Relaxed surfaces of Tl2Ge2O7 (P21/c)

Miller indices refer to the conventional cell with roughly a = 5.0 Å, b = 10.9 Å, c = 5.6 Å, beta = 96.0°. A slab's termination, or an adsorbate's site, needn't be the most stable one. Unless it was free, the lattice is the bulk crystal's, which may come from another functional.

A (100) slab (12 Ge, 42 O and 12 Tl atoms), relaxed in r2SCAN:
66
Lattice="5.6661 0 0 0 10.7703 0 0 0 28.1507" pbc="T T F"
O 0.643 2.27 7.019
O 3.476 3.115 7.019
O 2.938 0.513 7.393
O 0.105 4.872 7.393
Ge 2.23 2.082 7.737
Ge 5.063 3.303 7.737
Tl 5.082 6.518 8.386
Tl 2.248 9.638 8.386
O 1.557 7.646 8.593
O 4.39 8.509 8.593
O 3.402 5.493 9.336
O 0.569 10.662 9.336
O 2.079 2.412 9.47
O 4.912 2.973 9.47
Ge 2.237 6.618 9.885
Ge 5.07 9.537 9.885
O 0.723 5.853 10.418
O 3.556 10.302 10.418
Tl 3.565 1.674 10.85
Tl 0.732 3.711 10.85
O 2.999 7.531 11.18
O 0.166 8.624 11.18
O 5.396 2.058 12.065
O 2.563 3.327 12.065
Tl 4.946 6.978 12.295
Tl 2.113 9.177 12.295
O 2.075 0.497 12.575
O 4.908 4.888 12.575
Ge 0.66 1.257 13.318
Ge 3.493 4.128 13.318
O 0.986 7.706 13.604
O 3.819 8.449 13.604
O 5.385 0 14.075
O 2.552 5.385 14.075
O 1.285 2.321 14.547
O 4.118 3.064 14.547
Ge 1.611 6.642 14.833
Ge 4.444 9.513 14.833
O 0.196 5.882 15.576
O 3.029 10.273 15.576
Tl 2.991 1.593 15.855
Tl 0.158 3.792 15.855
O 2.541 7.443 16.085
O 5.374 8.712 16.085
O 4.938 2.146 16.971
O 2.105 3.239 16.971
Tl 4.372 7.059 17.301
Tl 1.539 9.096 17.301
O 1.548 0.468 17.733
O 4.381 4.917 17.733
Ge 0.034 1.233 18.266
Ge 2.867 4.152 18.266
O 0.192 7.797 18.68
O 3.025 8.358 18.68
O 4.535 0.108 18.814
O 1.702 5.277 18.814
O 0.714 2.261 19.557
O 3.547 3.124 19.557
Tl 2.855 1.132 19.765
Tl 0.022 4.253 19.765
Ge 0.041 7.467 20.414
Ge 2.874 8.688 20.414
O 4.999 5.898 20.757
O 2.166 10.257 20.757
O 1.628 7.655 21.131
O 4.461 8.5 21.131

A (011) slab (12 Ge, 42 O and 12 Tl atoms), relaxed in r2SCAN:
66
Lattice="4.9883 0 0 -0.6385 12.153 0 0 0 29.3461" pbc="T T F"
O 2.09 1.447 7.134
Tl 0.561 2.804 7.684
O 3.015 11.284 7.693
O 4.006 4.247 7.789
O 0.447 8.181 8.308
Ge 3.013 0.625 8.407
Tl 4.141 9.784 8.545
O 4.344 1.552 9.089
O 2.223 6.075 9.112
Ge 3.052 4.525 9.272
O 1.782 3.311 9.43
Ge 1.428 7.557 9.64
O 1.9 0.261 9.694
O 2.689 8.744 9.954
O -0.053 10.246 10.616
O 4.078 4.396 10.699
Tl 0.253 2.454 10.985
O 0.484 7.397 11.127
Ge 0.971 11.542 11.18
Tl 3.686 9.067 11.93
O 0.793 0.644 12.103
O 2.351 10.958 12.061
O 1.396 3.921 12.208
Tl -0.003 5.693 12.321
O 3.513 2.042 12.512
O 3.257 7.252 12.936
Ge 2.619 3.336 13.301
Tl 4.011 0.163 13.517
O -0.371 10.407 13.554
O 3.744 4.57 13.835
O 1.123 5.929 14.28
Ge 2.345 7.167 14.457
O 1.856 2.608 14.673
O 1.536 8.685 14.673
Ge 0.728 10.203 14.89
O 1.95 11.44 15.066
O -0.033 0.647 15.511
Tl 4.689 5.053 15.829
O 3.444 6.962 15.793
Ge 1.093 1.881 16.045
O -0.184 10.117 16.41
O 0.198 3.174 16.834
Tl 3.076 11.676 17.025
O 2.315 1.295 17.138
O 2.918 4.572 17.243
O 0.722 6.411 17.285
Tl 4.376 8.302 17.416
Ge 2.102 5.827 18.166
O 2.588 9.972 18.219
Tl 3.458 2.762 18.361
O 4.622 0.821 18.647
O 3.126 7.123 18.73
O 0.384 8.625 19.392
O 1.812 4.955 19.652
Ge 1.645 9.812 19.706
O 1.929 1.905 19.916
Ge 0.659 0.692 20.074
O 0.85 11.294 20.234
O 4.356 3.664 20.257
Tl 3.92 7.585 20.801
Ge 0.698 4.592 20.939
O 2.626 9.188 21.039
O 4.694 0.969 21.557
Tl 3.151 2.412 21.662
O 0.058 6.085 21.653
O 1.621 3.769 22.212

A (010) slab (4 Ge, 14 O and 4 Tl atoms), relaxed in r2SCAN:
22
Lattice="4.9883 0 0 -0.6385 5.63 0 0 0 24.4095" pbc="T T F"
O 2.415 4.664 7.155
O 0.638 2.236 7.392
Tl 4.41 0.524 7.899
Ge 1.408 3.619 8.188
O 0.236 4.725 8.945
O 2.45 3.083 9.48
O 3.836 0.667 10
Ge 2.957 1.991 10.744
Tl -0.065 5.048 11.093
O 1.63 1.319 11.666
O 4.012 3.054 11.656
O 1.311 4.134 12.743
O 4.331 0.239 12.754
Tl 0.254 2.233 13.316
Ge 2.637 4.806 13.666
O 3.516 3.482 14.409
O 2.769 0.268 14.929
O 0.556 1.91 15.465
Ge 1.727 0.804 16.221
Tl 4.091 3.339 16.511
O 0.318 5.051 17.017
O 2.734 1.849 17.255

A (120) slab (12 Ge, 42 O and 12 Tl atoms), relaxed in r2SCAN:
66
Lattice="5.6661 0 0 1.1242 14.6379 0 0 0 25.6809" pbc="T T F"
Tl 4.24 3.905 7.715
O 6.186 9.941 7.785
O 5.106 14.251 7.796
O 5.917 7.029 8.17
O 4.632 12.979 8.314
O 0.878 4.172 8.746
O 0.187 1.695 8.761
Ge 5.711 8.622 8.787
Tl 6.375 11.679 8.919
O 1.817 13.565 9.042
Ge 5.104 0.18 9.081
O 3.096 2.165 9.177
O 4.035 8.78 9.299
Ge 1.483 2.707 9.459
Tl 1.385 6.052 9.648
O 3.367 5.46 9.959
O 1.297 8.541 10.195
O 2.459 11.101 10.158
Ge 2.882 9.441 10.447
Tl 3.564 13.118 10.383
O 5.423 14.587 10.611
O 5.081 11.549 10.862
O 1.606 2.819 11.227
Ge 4.14 5.235 11.495
O 5.599 6.261 11.472
Tl 3.473 1.694 11.589
O 4.685 3.607 11.713
O 3.533 8.969 11.991
O 3.09 14.447 12.047
Tl 5.596 8.172 12.493
Ge 5.634 11.512 12.536
O 0.971 10.081 12.655
O 3.114 5.641 12.84
O 6.509 12.96 12.84
O 5.257 1.2 13.026
Ge 1.718 14.407 13.145
Tl 0.633 3.109 13.188
O 4.262 11.472 13.634
O 2.695 2.312 13.69
O 1.543 7.674 13.968
Tl 2.755 9.587 14.092
O 0.629 5.021 14.209
Ge 2.088 6.046 14.186
O 4.622 8.462 14.454
O 2.272 14.37 14.819
O 1.93 11.332 15.07
Ge 3.346 1.84 15.234
Tl 3.789 12.801 15.297
O 3.769 0.18 15.523
O 4.931 2.74 15.486
O 2.861 5.821 15.722
Tl 4.843 5.23 16.033
Ge 4.745 8.574 16.222
O 2.193 2.501 16.382
O 3.132 9.116 16.504
Ge 1.124 11.101 16.6
O 5.536 12.354 16.639
Tl 6.643 14.24 16.762
Ge 0.517 2.659 16.894
O 5.35 7.109 16.935
O 6.041 9.586 16.92
O 2.72 12.94 17.367
O 5.978 4.252 17.511
O 5.708 1.34 17.896
O 2.247 11.668 17.885
Tl 1.988 7.376 17.966
